Relaxed point defects in ZrSn2O6 (Cmmm)

Each is one defect in a periodic cell, named by the atoms that it adds and removes. Nearby atoms may have rearranged, and its site needn't be the most stable one. Unless it was free, the lattice is the bulk crystal's, which may come from another functional.

One interstitial Sn atom (O72Sn25Zr12, charge +4), loosely relaxed in r2SCAN:
109
Lattice="10.1908 3.3946 -3.2177 0 -6.7892 -9.6532 0 6.7892 -9.6532" pbc="T T T"
O 8.084 3.573 -19.521
O 6.862 1.384 -17.753
O 10.129 4.614 -17.76
Sn 3.522 -0.002 -17.71
O 10.184 2.002 -17.661
O 3.303 2.078 -17.697
Sn 6.851 3.466 -17.706
Zr 10.091 6.701 -17.676
O 2.177 -0.045 -16.106
O 8.836 -0.048 -16.14
O 4.767 0.06 -16.074
Sn 6.804 0.051 -16.122
Zr 10.183 3.337 -16.066
O 5.493 3.435 -16.143
O 8.088 3.443 -16.089
O 8.824 6.738 -16.056
Zr 0.195 -0.21 -16.021
Sn 3.48 3.371 -16.044
O 3.374 -2.072 -14.481
Zr 10.057 -0.083 -14.495
Sn 3.443 -0.01 -14.465
O 6.872 1.38 -14.518
O 3.456 2.049 -14.47
Sn 6.749 3.447 -14.484
O 3.456 4.706 -14.465
O 6.756 5.488 -14.51
O 10.19 8.797 -14.514
O 10.122 -2.165 -14.421
O 6.824 -1.238 -14.444
O 10.074 2.01 -14.449
O 5.412 -3.391 -12.963
Sn 3.329 -3.399 -12.894
O 2.085 -0.036 -12.886
Sn 6.681 0.165 -12.917
O 1.302 3.335 -12.932
O 5.446 3.349 -12.879
Sn 3.379 3.377 -12.87
O 8.044 3.42 -12.862
Zr 10.125 3.39 -12.881
Sn 6.809 6.748 -12.904
O 8.856 6.736 -12.89
O 4.762 6.808 -12.915
O 1.288 -3.461 -12.794
O 4.689 0.037 -12.847
O 8.07 -3.198 -12.658
O 8.849 -0.179 -12.654
O 3.589 -4.715 -11.285
Sn 6.425 -3.634 -11.283
O 3.464 -2.087 -11.279
Sn 8.509 -1.669 -11.255
O 6.572 -1.281 -11.255
O 0.027 1.262 -11.268
O 3.35 2.064 -11.253
O 10.186 2.052 -11.259
Zr 0.021 3.314 -11.273
Sn 6.724 3.436 -11.256
O 3.416 4.701 -11.27
O 10.18 4.677 -11.256
O 6.763 5.473 -11.27
Zr 10.182 6.726 -11.272
Sn 3.504 6.764 -11.302
O 6.828 8.027 -11.272
O 10.135 8.848 -11.273
Sn 3.353 -0.006 -11.248
O 6.768 1.349 -11.249
O 8.863 -0.182 -9.865
O 1.391 -3.445 -9.843
Sn 3.416 -3.415 -9.686
O 2.045 -0.035 -9.656
O 1.332 3.439 -9.651
Sn 3.395 3.391 -9.65
O 8.047 3.427 -9.65
Zr 0.208 6.599 -9.728
O 2.194 6.769 -9.677
O 4.782 6.831 -9.669
O 5.445 -3.37 -9.566
O 4.644 -0.019 -9.612
Sn 6.648 0.153 -9.596
O 5.446 3.353 -9.636
Zr 10.134 3.383 -9.634
Sn 6.83 6.748 -9.642
O 8.869 6.742 -9.638
O 6.831 -1.252 -8.085
O 10.075 2.012 -8.065
O 3.44 4.726 -8.05
O 0.246 -5.458 -8.044
Zr 0.622 -3.188 -8.03
O 3.057 -2.142 -8.042
Sn 3.316 0.007 -8.026
O 6.846 1.373 -8.007
O 3.356 2.077 -8.039
Sn 6.75 3.446 -8.027
O 6.744 5.497 -8.03
O 4.704 -0.02 -6.474
O 1.336 3.451 -6.455
O 2.06 -0.031 -6.406
Sn 6.765 0.045 -6.414
Sn 3.408 3.4 -6.445
O 5.463 3.414 -6.415
O 8.085 3.454 -6.421
O 1.417 -3.422 -6.244
Sn 3.413 -0.009 -4.833
O 0.028 1.264 -4.818
O 6.846 1.378 -4.793
O 3.333 2.074 -4.842
Zr 0.045 3.309 -4.834
Sn 6.791 3.47 -4.834
Zr 0.004 -0.057 -3.236
O 2.115 -0.005 -3.197

One interstitial Sn atom (O72Sn25Zr12, charge +2), loosely relaxed in r2SCAN:
109
Lattice="10.1908 3.3946 -3.2177 0 -6.7892 -9.6532 0 6.7892 -9.6532" pbc="T T T"
O 8.079 3.45 -19.35
O 10.127 2.027 -17.78
Sn 3.458 0.002 -17.708
O 6.812 1.368 -17.727
O 3.428 2.05 -17.667
Sn 6.772 3.449 -17.729
O 10.077 4.667 -17.711
Zr 10.038 3.236 -16.193
Zr 0.027 -0.007 -16.128
O 2.121 0.016 -16.127
O 4.772 0.004 -16.12
Sn 6.825 0.038 -16.125
O 8.896 0.079 -16.094
Sn 3.423 3.398 -16.089
O 5.457 3.441 -16.13
O 8.037 3.445 -16.07
O 8.885 6.74 -16.041
O 6.88 1.397 -14.554
O 3.408 -2.092 -14.469
O 6.954 -1.278 -14.521
Sn 3.447 0.007 -14.543
O 3.47 2.102 -14.467
Sn 6.688 3.44 -14.491
O 3.418 4.741 -14.512
O 6.796 5.482 -14.469
Zr 0.024 3.329 -14.444
O 1.94 0.044 -13.172
O 4.936 -0.021 -13.132
Sn 6.966 0.106 -12.979
Sn 3.41 -3.514 -12.92
O 1.363 -3.446 -12.907
O 5.474 -3.337 -12.87
O 8.1 -3.34 -12.853
O 1.369 3.352 -12.859
O 5.449 3.43 -12.858
O 8.014 3.389 -12.884
Sn 3.415 3.512 -12.899
O 8.867 6.723 -12.888
O 4.755 6.782 -12.878
Sn 6.801 6.787 -12.867
O 8.946 0.033 -12.844
Zr 10.032 3.275 -12.768
O 0.018 -5.492 -11.268
O 3.45 -4.786 -11.275
Zr 0.059 -3.436 -11.299
Sn 6.795 -3.446 -11.278
O 3.387 -2.303 -11.274
O 0.075 -1.32 -11.254
O 6.557 -1.256 -11.269
Sn 4.541 -0.692 -11.266
Sn 2.308 0.671 -11.264
O 0.325 1.249 -11.264
O 6.767 1.315 -11.264
O 3.459 2.29 -11.253
O 3.405 4.78 -11.252
O 6.791 5.476 -11.258
Sn 3.451 6.785 -11.264
O 6.803 8.098 -11.271
O 10.18 8.837 -11.282
O 10.154 2.025 -11.21
Zr 0 3.418 -11.24
Sn 6.733 3.42 -11.23
O 10.066 4.672 -11.239
O 0.038 5.445 -11.25
O 1.385 -3.451 -9.678
O 5.463 -3.332 -9.682
O 8.931 -0.039 -9.695
O 8.078 3.355 -9.651
Zr 0.039 6.773 -9.656
Sn 6.81 6.799 -9.657
O 8.862 6.775 -9.671
Sn 3.419 -3.522 -9.628
O 1.372 3.355 -9.649
O 5.474 3.432 -9.609
Sn 3.43 3.507 -9.606
O 2.131 6.802 -9.645
O 4.761 6.79 -9.647
Sn 6.961 0.114 -9.546
O 4.93 -0.014 -9.399
O 1.937 0.057 -9.356
O 0.021 -5.486 -8.064
O 3.378 -2.098 -8.068
Zr 0.142 -3.438 -8.035
O 6.918 -1.287 -8.012
Sn 3.436 0.005 -7.984
O 6.913 1.378 -7.958
O 10.189 2.028 -8.032
O 3.456 2.1 -8.046
Zr 0.022 3.347 -8.041
Sn 6.807 3.44 -8.015
O 3.402 4.747 -8.005
O 10.162 4.678 -8.029
O 6.852 5.5 -8.048
O 1.38 -3.446 -6.389
Zr 0.011 -0.023 -6.4
O 2.112 0.005 -6.396
O 4.762 -0.007 -6.411
Sn 6.812 0.022 -6.398
O 1.362 3.347 -6.443
Sn 3.432 3.399 -6.435
O 5.491 3.444 -6.42
O 8.12 3.411 -6.414
O 3.454 2.047 -4.867
Zr 0.002 3.336 -4.859
Sn 3.449 0 -4.818
O 6.827 1.346 -4.798
Sn 6.802 3.438 -4.823
Zr 0.024 -0.04 -3.217
O 2.127 0.003 -3.228

One interstitial Sn atom (O72Sn25Zr12, charge +3, atomic moments summing to 0.8 μB), loosely relaxed in r2SCAN:
109
Lattice="10.1908 3.3946 -3.2177 0 -6.7892 -9.6532 0 6.7892 -9.6532" pbc="T T T"
O 8.103 3.387 -19.284
O 6.729 1.415 -17.754
Sn 3.47 -0.006 -17.681
O 3.506 2.047 -17.678
Sn 6.725 3.508 -17.74
O 10.145 4.627 -17.678
Zr 10.009 3.181 -16.179
Zr 0.082 -0.041 -16.111
O 2.145 0.04 -16.076
O 4.759 -0.022 -16.07
Sn 6.793 0.088 -16.122
O 8.853 0.113 -16.102
Sn 3.414 3.384 -16.092
O 8.025 3.439 -16.101
O 5.442 3.508 -16.126
O 8.878 6.801 -16.094
O 0.013 -1.398 -14.55
O 10.177 -2.123 -14.48
O 6.89 -1.215 -14.48
Sn 3.466 -0.005 -14.456
O 6.773 1.437 -14.542
Sn 6.707 3.488 -14.504
O 3.341 4.73 -14.514
O 6.855 5.527 -14.49
Zr 10.103 6.811 -14.461
O 3.379 -2.092 -14.449
O 3.504 2.084 -14.439
Zr 0.091 3.298 -14.436
O 2.017 -0.008 -12.978
Sn 6.91 0.197 -12.951
O 1.3 -3.512 -12.913
Sn 3.32 -3.51 -12.919
O 8.12 -3.408 -12.911
O 8.906 0.085 -12.856
O 8.042 3.404 -12.904
Sn 3.464 3.514 -12.898
O 5.485 3.504 -12.863
O 4.743 6.745 -12.894
Sn 6.788 6.8 -12.875
O 8.864 6.778 -12.851
O 4.827 -0.047 -12.847
O 1.418 3.179 -12.767
Zr 10.035 3.199 -12.782
O 5.426 -3.083 -12.714
O 3.473 -4.753 -11.274
Zr 0 -3.468 -11.293
Sn 6.956 -3.489 -11.278
O 3.109 -2.186 -11.27
O 10.129 -2.134 -11.268
O 0.034 -1.365 -11.262
Sn 4.828 -1.279 -11.252
O 6.856 -1.24 -11.264
Sn 2.196 0.952 -11.274
O 0.174 1.228 -11.267
O 6.846 1.391 -11.255
O 3.666 2.204 -11.253
O 10.138 4.628 -11.279
O 3.374 4.756 -11.251
O 0.096 5.421 -11.254
O 6.815 5.504 -11.265
Sn 3.459 6.785 -11.27
O 6.739 8.104 -11.271
Sn 6.775 3.465 -11.232
O 5.41 -3.082 -9.833
O 1.312 -3.529 -9.65
O 4.842 -0.045 -9.666
O 1.411 3.197 -9.735
Zr 0.08 6.752 -9.658
Sn 6.805 6.805 -9.656
O 8.866 6.783 -9.717
Sn 3.323 -3.523 -9.626
O 2.03 -0.001 -9.563
O 8.934 -0.004 -9.606
Sn 6.94 0.193 -9.564
O 8.112 3.379 -9.639
Sn 3.476 3.505 -9.608
O 5.507 3.505 -9.61
O 2.148 6.839 -9.637
O 4.754 6.751 -9.646
O 3.358 -2.103 -8.09
Sn 3.466 -0.011 -8.068
O 3.493 2.081 -8.073
Zr 0.073 3.303 -8.053
O 0.065 5.412 -8.068
Zr 10.145 6.698 -8.089
Zr 0.042 -3.479 -8.017
O 0.021 -1.4 -7.986
O 6.847 -1.23 -8.045
O 6.805 1.424 -7.972
Sn 6.822 3.486 -8.01
O 3.335 4.737 -8.004
O 10.15 4.652 -8.034
O 6.877 5.541 -8.034
O 2.132 0.026 -6.461
O 1.378 -3.519 -6.429
Zr 0.042 -0.048 -6.402
O 4.751 -0.028 -6.449
Sn 6.793 0.073 -6.409
O 1.362 3.292 -6.425
Sn 3.429 3.387 -6.434
O 8.116 3.418 -6.402
O 5.48 3.509 -6.419
O 3.513 2.049 -4.854
O 0.095 -1.393 -4.802
Sn 3.436 -0.007 -4.849
O 6.76 1.399 -4.783
Sn 6.775 3.504 -4.822
Zr 0.025 -0.052 -3.219
O 2.131 0.04 -3.227

O in place of one Zr atom (O73Sn24Zr11, charge -2), loosely relaxed in r2SCAN:
108
Lattice="10.1908 3.3946 -3.2177 0 -6.7892 -9.6532 0 6.7892 -9.6532" pbc="T T T"
O 8.083 3.331 -19.289
Sn 3.444 -0.004 -17.718
O 6.698 1.325 -17.686
O 3.395 2.074 -17.713
Sn 6.74 3.375 -17.7
O 10.148 4.609 -17.725
Zr 10.174 6.766 -17.687
Zr 0.016 -0.112 -16.119
O 2.113 -0.025 -16.105
O 4.699 0.031 -16.085
Sn 6.735 -0.014 -16.095
Sn 3.387 3.391 -16.097
O 5.439 3.407 -16.09
O 8.067 3.382 -16.089
O 8.848 6.722 -16.082
Zr 10.18 3.478 -16.001
O 8.682 -0.035 -15.877
Zr 10.046 0.003 -14.575
O 3.472 -2.056 -14.507
O 6.672 -1.344 -14.458
Sn 3.409 0.004 -14.474
O 6.684 1.32 -14.456
O 3.4 2.073 -14.486
O 10.157 2.091 -14.474
Sn 6.742 3.376 -14.478
O 3.387 4.71 -14.487
O 6.768 5.45 -14.481
O 10.18 8.877 -14.481
O 0.265 -1.415 -14.311
O 0.685 -2.815 -14.182
Sn 3.459 -3.354 -12.915
O 5.482 -3.408 -12.871
O 8.09 -3.373 -12.879
O 1.352 -3.05 -12.901
O 4.715 -0.011 -12.858
Sn 6.77 -0.016 -12.875
O 8.825 -0.025 -12.856
O 1.33 3.333 -12.873
Sn 3.381 3.393 -12.873
O 5.435 3.394 -12.875
O 8.062 3.361 -12.874
O 4.732 6.799 -12.895
Sn 6.796 6.778 -12.869
O 8.828 6.78 -12.887
O 2.112 0.05 -12.848
Zr 10.184 3.333 -12.816
O 0.073 -5.457 -11.268
O 3.32 -4.686 -11.322
Sn 6.78 -3.41 -11.26
O 3.408 -2.07 -11.277
O 6.787 -1.34 -11.257
Sn 3.425 0.01 -11.252
O 6.773 1.304 -11.265
O 3.424 2.074 -11.265
Sn 6.751 3.39 -11.268
O 3.404 4.719 -11.275
O 10.146 4.668 -11.276
O 6.719 5.454 -11.28
Sn 3.431 6.795 -11.285
O 6.707 8.121 -11.296
O 10.187 8.86 -11.313
O 0.007 1.313 -11.195
Zr 0.002 3.429 -11.182
Zr 10.15 6.751 -11.092
O 8.751 6.858 -9.758
O 1.32 -3.394 -9.659
Sn 3.367 -3.394 -9.674
O 5.437 -3.393 -9.67
O 4.745 -0.041 -9.661
Sn 6.799 -0.009 -9.655
O 8.845 -0.04 -9.654
O 1.357 3.392 -9.678
Sn 3.387 3.394 -9.654
O 5.453 3.364 -9.675
O 8.064 3.383 -9.658
O 2.124 6.793 -9.665
O 4.731 6.849 -9.688
Sn 6.798 6.795 -9.652
O 2.116 -0.015 -9.646
Zr 10.185 3.478 -9.588
Zr 0.018 -3.412 -8.059
O 3.399 -2.081 -8.052
O 3.533 2.047 -8.085
Sn 6.748 3.397 -8.058
O 3.54 4.735 -8.089
O 6.692 5.459 -8.052
O 0.011 -5.522 -7.985
O 0.005 -1.356 -8.008
O 6.778 -1.339 -8.049
Sn 3.443 -0.003 -8.047
O 6.797 1.305 -8.043
O 10.178 2.025 -8.04
O 1.504 3.38 -6.75
O 2.127 -0.003 -6.452
Sn 3.429 3.392 -6.468
Zr 10.185 3.469 -6.496
O 1.339 -3.44 -6.425
O 4.743 -0.017 -6.43
Sn 6.799 -0.017 -6.432
O 5.468 3.356 -6.432
O 8.069 3.401 -6.444
Sn 3.415 0.008 -4.835
O 0.047 1.262 -4.819
O 6.792 1.313 -4.833
O 3.403 2.089 -4.821
Sn 6.778 3.389 -4.835
O 2.119 -0.024 -3.225
Zr 0.016 -0.002 -0.017

O in place of one Zr atom (O73Sn24Zr11, charge -4), loosely relaxed in r2SCAN:
108
Lattice="10.1908 3.3946 -3.2177 0 -6.7892 -9.6532 0 6.7892 -9.6532" pbc="T T T"
Zr 0.001 0.009 -19.291
Zr 10.175 3.267 -19.259
O 8.046 3.406 -19.311
Sn 3.4 -0.002 -17.682
O 6.645 1.348 -17.684
O 3.418 2.075 -17.693
Sn 6.755 3.402 -17.689
O 10.174 4.721 -17.702
O 2.121 0.008 -16.072
O 4.719 0.024 -16.081
Sn 6.768 0.017 -16.087
Sn 3.387 3.396 -16.088
O 5.442 3.441 -16.075
O 8.055 3.395 -16.079
O 8.856 6.795 -16.064
O 8.706 0.019 -15.952
O 3.515 -2.057 -14.476
O 10.183 -2.114 -14.478
O 0.021 -1.27 -14.465
O 6.702 -1.321 -14.46
Sn 3.435 -0.006 -14.463
O 6.682 1.354 -14.454
O 3.419 2.079 -14.47
Zr 0.001 3.391 -14.481
Sn 6.758 3.408 -14.47
O 3.401 4.715 -14.477
O 6.798 5.479 -14.465
Sn 3.416 -3.389 -12.88
O 5.465 -3.376 -12.877
O 8.064 -3.396 -12.851
Zr 0.006 -0.085 -12.917
O 2.138 0.012 -12.854
O 4.751 0.03 -12.857
Sn 6.813 0.012 -12.879
O 8.84 0.009 -12.877
O 1.347 3.395 -12.856
Sn 3.387 3.4 -12.859
O 5.449 3.436 -12.858
O 8.072 3.39 -12.862
O 4.749 6.742 -12.877
Sn 6.813 6.807 -12.852
O 8.842 6.792 -12.835
O 1.48 -3.386 -12.732
Zr 0 -3.427 -11.515
Sn 6.728 -3.377 -11.252
O 0.009 -1.332 -11.263
O 6.774 -1.307 -11.26
Sn 3.457 -0.002 -11.257
O 6.778 1.33 -11.258
O 3.433 2.075 -11.254
Sn 6.771 3.404 -11.259
Sn 3.425 6.79 -11.266
O 6.618 8.143 -11.287
O 3.498 -4.73 -11.249
O 3.514 -2.059 -11.243
O 0.003 1.295 -11.243
Zr 0.007 3.358 -11.162
O 3.423 4.712 -11.247
O 0.023 5.439 -11.223
O 6.787 5.482 -11.234
O 8.606 7.314 -9.859
O 1.353 -3.396 -9.663
Sn 3.378 -3.393 -9.667
Zr 0.021 -0.073 -9.651
O 2.152 -0.024 -9.657
O 8.846 -0.013 -9.661
O 5.471 3.387 -9.666
O 8.079 3.377 -9.656
O 2.117 6.804 -9.652
O 4.683 6.794 -9.651
O 5.441 -3.359 -9.629
O 4.766 0 -9.644
Sn 6.815 0.009 -9.649
O 1.373 3.374 -9.624
Sn 3.4 3.392 -9.631
Sn 6.681 6.816 -9.636
O 9.282 6.091 -9.263
Zr 0.003 -3.393 -8.11
O 0.097 1.295 -8.136
O 3.543 2.055 -8.058
O 10.152 2.051 -8.089
Sn 6.781 3.416 -8.054
O 3.56 4.74 -8.073
O 0.051 5.478 -8.079
O 6.705 5.483 -8.063
O 0 -5.473 -8.03
O 3.416 -2.074 -8.042
O 0.012 -1.315 -8.006
O 6.797 -1.311 -8.034
Sn 3.452 -0.001 -8.04
O 6.797 1.331 -8.038
Zr 0.049 3.361 -7.809
O 1.558 3.481 -6.645
O 1.351 -3.409 -6.435
O 2.148 0.008 -6.448
O 4.764 -0.031 -6.428
Sn 6.817 0.009 -6.425
Zr -0.001 0.192 -6.382
Sn 3.477 3.406 -6.429
O 5.505 3.389 -6.438
O 8.08 3.405 -6.437
Sn 3.432 0.011 -4.829
O 6.786 1.334 -4.821
O 3.515 2.064 -4.828
Sn 6.781 3.414 -4.819
O 0.217 1.207 -4.74
O 2.151 -0.053 -3.204
Zr 0.017 -0.012 -3.246

O in place of one Zr atom (O73Sn24Zr11, charge -1, atomic moments summing to 0.9 μB), loosely relaxed in r2SCAN:
108
Lattice="10.1908 3.3946 -3.2177 0 -6.7892 -9.6532 0 6.7892 -9.6532" pbc="T T T"
O 8.086 3.337 -19.286
Sn 3.433 -0.007 -17.716
O 6.707 1.319 -17.691
O 3.391 2.069 -17.713
Sn 6.737 3.373 -17.701
O 10.167 4.602 -17.708
Zr 10.175 6.787 -17.678
Zr 0.009 -0.004 -16.167
O 2.103 -0.027 -16.096
O 4.696 0.014 -16.088
Sn 6.737 -0.014 -16.093
Sn 3.386 3.387 -16.098
O 5.441 3.398 -16.09
O 8.075 3.359 -16.094
O 8.855 6.72 -16.074
Zr 10.178 3.495 -15.978
O 8.7 -0.015 -15.896
O 3.46 -2.062 -14.495
O 6.69 -1.345 -14.458
Sn 3.409 0.008 -14.473
Zr 10.029 0.007 -14.55
O 6.685 1.314 -14.456
O 3.4 2.07 -14.486
O 10.188 2.093 -14.474
Sn 6.744 3.372 -14.478
O 3.394 4.704 -14.488
O 6.777 5.446 -14.479
O 10.181 8.875 -14.495
O 0.248 -1.492 -14.345
O 0.565 -2.844 -14.236
O 1.289 -3.085 -13.026
Sn 3.48 -3.372 -12.916
O 5.496 -3.411 -12.875
O 8.102 -3.382 -12.872
O 2.099 0.03 -12.861
O 4.707 -0.016 -12.856
Sn 6.762 -0.018 -12.869
O 8.821 -0.01 -12.863
O 1.331 3.337 -12.866
Sn 3.381 3.388 -12.874
O 5.436 3.386 -12.873
O 8.067 3.364 -12.873
O 4.738 6.798 -12.893
Sn 6.802 6.775 -12.867
O 8.842 6.788 -12.862
Zr 10.184 3.344 -12.807
O 0.08 -5.447 -11.268
O 3.313 -4.69 -11.33
Sn 6.784 -3.416 -11.258
O 3.369 -2.084 -11.301
O 6.786 -1.344 -11.257
Sn 3.412 0.002 -11.254
O 6.775 1.3 -11.259
O 3.409 2.068 -11.264
Sn 6.748 3.383 -11.268
O 3.408 4.712 -11.274
O 6.721 5.451 -11.275
Sn 3.43 6.786 -11.288
O 6.722 8.113 -11.286
O 0.003 1.318 -11.197
O 10.189 2.057 -11.224
Zr 0.01 3.437 -11.178
Zr 10.147 6.776 -11.089
O 8.759 6.832 -9.768
O 1.319 -3.383 -9.657
Sn 3.361 -3.398 -9.675
O 5.433 -3.395 -9.676
O 8.851 -0.051 -9.651
O 4.738 -0.036 -9.661
Sn 6.8 -0.015 -9.651
O 1.353 3.409 -9.65
Sn 3.387 3.39 -9.658
O 5.452 3.358 -9.663
O 8.071 3.395 -9.666
Zr 0.023 6.769 -9.697
O 2.125 6.786 -9.668
O 4.725 6.834 -9.684
Sn 6.788 6.788 -9.651
O 2.115 -0.022 -9.648
Zr 0.023 -3.376 -8.058
O 3.4 -2.086 -8.053
O 0.003 1.303 -8.056
O 3.465 2.057 -8.064
Sn 6.773 3.392 -8.062
O 3.502 4.724 -8.074
O 0.009 5.483 -8.076
O 6.702 5.457 -8.05
O 0.004 -5.497 -8.028
O 6.778 -1.343 -8.046
Sn 3.437 -0.009 -8.046
O 6.805 1.303 -8.043
O 10.18 2.043 -8.044
O 1.487 3.434 -6.593
Sn 3.466 3.393 -6.459
O 1.335 -3.444 -6.425
O 2.131 -0.007 -6.446
O 4.747 -0.007 -6.436
Sn 6.805 -0.019 -6.43
Zr 0.002 0.1 -6.376
O 5.491 3.356 -6.433
O 8.083 3.408 -6.445
Sn 3.424 -0.004 -4.837
O 0.052 1.281 -4.821
O 6.804 1.309 -4.831
O 3.415 2.086 -4.823
Sn 6.802 3.384 -4.832
Zr 0.006 0.09 -3.277
O 2.126 -0.024 -3.231

O in place of one Zr atom (O73Sn24Zr11, charge -3, atomic moments summing to 0.9 μB), loosely relaxed in r2SCAN:
108
Lattice="10.1908 3.3946 -3.2177 0 -6.7892 -9.6532 0 6.7892 -9.6532" pbc="T T T"
Zr 10.182 3.297 -19.263
O 8.05 3.388 -19.306
Sn 3.368 0.002 -17.673
O 6.661 1.353 -17.689
O 3.413 2.074 -17.689
O 10.171 2.114 -17.703
Sn 6.76 3.417 -17.682
O 10.186 4.703 -17.691
O 2.117 0.003 -16.057
O 4.718 0.022 -16.089
Sn 6.768 0.021 -16.077
Sn 3.388 3.399 -16.088
O 5.445 3.439 -16.073
O 8.057 3.399 -16.076
O 8.857 6.783 -16.077
O 8.717 0.005 -15.993
Zr 10.183 -0.023 -14.733
O 3.513 -2.059 -14.475
O 10.186 -2.107 -14.473
O 6.696 -1.317 -14.455
Sn 3.442 -0.001 -14.458
O 6.697 1.358 -14.452
O 3.425 2.081 -14.469
O 10.186 2.07 -14.459
Zr 0.016 3.363 -14.495
Sn 6.762 3.415 -14.465
O 3.415 4.718 -14.473
O 6.795 5.487 -14.464
Zr 10.181 6.765 -14.428
Sn 3.406 -3.39 -12.874
O 5.46 -3.393 -12.866
Zr 10.173 -3.396 -12.867
Zr 0.006 -0.117 -12.914
O 2.137 -0.003 -12.856
O 4.752 0.035 -12.85
Sn 6.815 0.02 -12.872
O 8.835 -0.005 -12.883
O 1.352 3.384 -12.859
Sn 3.392 3.399 -12.859
O 8.075 3.42 -12.859
O 4.759 6.757 -12.853
Sn 6.826 6.807 -12.85
O 8.056 -3.395 -12.847
O 5.457 3.447 -12.845
O 8.858 6.792 -12.836
O 1.461 -3.38 -12.749
O 10.187 -2.089 -11.257
O 6.772 -1.302 -11.254
Sn 3.449 0 -11.253
O 0.01 1.304 -11.255
O 6.792 1.344 -11.255
O 3.437 2.078 -11.251
Sn 6.791 3.418 -11.251
Sn 3.385 6.792 -11.271
O 6.692 8.135 -11.254
O 3.488 -4.731 -11.248
Sn 6.734 -3.366 -11.245
O 3.509 -2.058 -11.239
O 3.413 4.715 -11.247
O 0.018 5.445 -11.243
O 6.807 5.508 -11.203
O 8.656 7.245 -9.786
O 1.355 -3.406 -9.672
Sn 3.376 -3.396 -9.663
Zr 0.02 -0.027 -9.66
Sn 6.826 0.021 -9.651
O 8.858 -0.011 -9.664
O 5.483 3.403 -9.659
O 5.443 -3.374 -9.628
O 2.149 0.001 -9.647
O 4.772 0.012 -9.648
O 1.376 3.373 -9.628
Sn 3.418 3.394 -9.637
O 8.104 3.413 -9.649
O 2.092 6.792 -9.648
O 4.631 6.795 -9.649
Sn 6.605 6.843 -9.626
O 9.178 6.061 -9.3
Zr 0.005 -3.414 -8.138
O 0.044 1.294 -8.068
O 10.173 2.029 -8.05
O 3.518 2.064 -8.052
Sn 6.796 3.423 -8.051
O 3.518 4.735 -8.063
O 0.034 5.466 -8.068
O 6.707 5.5 -8.073
O 3.429 -2.073 -8.045
O 0.021 -1.333 -8.048
O 6.796 -1.302 -8.039
Sn 3.467 -0.001 -8.046
O 6.805 1.34 -8.039
Zr 0.152 3.372 -7.905
O 1.52 3.46 -6.602
O 1.353 -3.404 -6.445
Zr 0.06 0.033 -6.392
O 2.175 -0.021 -6.446
O 4.776 -0.015 -6.431
Sn 6.824 0.017 -6.426
Sn 3.467 3.405 -6.422
O 5.501 3.396 -6.441
O 8.078 3.423 -6.433
Sn 3.461 0.009 -4.822
O 0.17 1.193 -4.805
O 6.792 1.337 -4.817
O 3.508 2.065 -4.829
Sn 6.778 3.417 -4.814
Zr 0.012 0.036 -3.249
O 2.145 -0.032 -3.225

O in place of one Zr atom (O73Sn24Zr11, charge +1, atomic moments summing to 0.8 μB), loosely relaxed in r2SCAN:
108
Lattice="10.1908 3.3946 -3.2177 0 -6.7892 -9.6532 0 6.7892 -9.6532" pbc="T T T"
O 8.074 3.369 -19.273
Sn 3.465 -0.03 -17.674
O 6.793 1.31 -17.682
O 3.42 2.038 -17.712
Sn 6.78 3.389 -17.65
Zr 0.017 -0.176 -16.083
O 2.117 0.018 -16.092
O 4.752 -0.028 -16.074
Sn 6.804 -0.01 -16.081
O 8.868 -0.015 -16.06
Sn 3.389 3.366 -16.094
O 5.45 3.388 -16.075
O 8.09 3.383 -16.062
O 8.863 6.792 -16.111
O 9.898 -1.937 -14.749
O 3.464 -2.088 -14.484
O 0 -1.35 -14.46
O 6.804 -1.349 -14.468
Sn 3.433 -0.007 -14.475
O 0.003 1.282 -14.51
O 6.785 1.309 -14.477
O 3.415 2.062 -14.483
Zr 0.009 3.333 -14.489
Sn 6.763 3.397 -14.472
O 3.385 4.699 -14.496
O 6.796 5.481 -14.484
O 1.382 -3.352 -12.867
Sn 3.439 -3.399 -12.878
O 5.588 -3.407 -12.87
Zr 0.012 0.049 -12.873
O 2.125 -0.02 -12.87
O 4.743 -0.022 -12.868
Sn 6.792 0.002 -12.866
O 8.846 0.038 -12.881
O 1.35 3.375 -12.897
Sn 3.397 3.384 -12.879
O 5.456 3.406 -12.871
O 8.085 3.411 -12.872
O 4.77 6.779 -12.892
Sn 6.821 6.785 -12.868
O 8.861 6.761 -12.862
O 8.231 -3.231 -12.745
O 9.546 -2.87 -12.595
O 9.743 -2.175 -11.47
O 3.467 -4.726 -11.266
Zr 0.044 -3.273 -11.255
O 3.445 -2.102 -11.259
O 6.774 -1.333 -11.255
Sn 3.435 -0.011 -11.26
Zr 10.157 0.149 -11.283
O 6.796 1.315 -11.258
O 0.006 1.356 -11.296
O 3.435 2.063 -11.279
Sn 6.771 3.398 -11.272
O 3.377 4.71 -11.253
O 0.067 5.472 -11.262
O 6.782 5.48 -11.255
Sn 3.477 6.769 -11.298
O 6.824 8.133 -11.262
O 0.016 -1.257 -11.239
Zr 0.019 3.504 -11.247
Sn 6.706 -3.389 -11.149
O 2.119 -0.002 -9.659
O 4.74 -0.023 -9.653
O 8.855 -0.046 -9.691
Zr 0.007 0.148 -9.667
O 1.36 3.316 -9.659
Sn 3.406 3.36 -9.663
O 5.461 3.399 -9.671
O 8.095 3.39 -9.677
O 4.743 6.771 -9.656
O 2.098 6.947 -9.668
O 1.334 -3.504 -9.646
Sn 3.39 -3.414 -9.644
O 5.436 -3.399 -9.581
Sn 6.791 -0.007 -9.648
Sn 6.821 6.786 -9.644
O 8.867 6.761 -9.628
O 0.023 -1.285 -8.073
O 6.793 1.313 -8.056
Sn 6.781 3.387 -8.087
Zr 0.025 3.462 -8.056
O 3.364 4.706 -8.066
O 3.365 -2.096 -8.042
O 6.802 -1.328 -8.04
Sn 3.436 -0.013 -8.049
O 0.019 1.325 -8.01
O 3.435 2.062 -8.047
O 6.796 5.462 -8.038
O 0.091 5.414 -7.945
O 1.322 -3.508 -6.51
O 8.074 3.345 -6.468
O 5.445 3.401 -6.494
Zr 0.017 0.042 -6.404
O 2.132 0.007 -6.438
O 4.756 -0.004 -6.44
Sn 6.814 0 -6.439
O 1.366 3.333 -6.4
Sn 3.397 3.375 -6.444
O 0.021 -1.365 -4.873
Sn 6.731 3.397 -4.927
Sn 3.447 -0.014 -4.838
O 0.014 1.28 -4.791
O 6.851 1.351 -4.812
O 3.481 2.071 -4.815
Zr 0.031 3.313 -4.819
Zr 0.032 -0.163 -3.174
O 2.141 0.002 -3.224
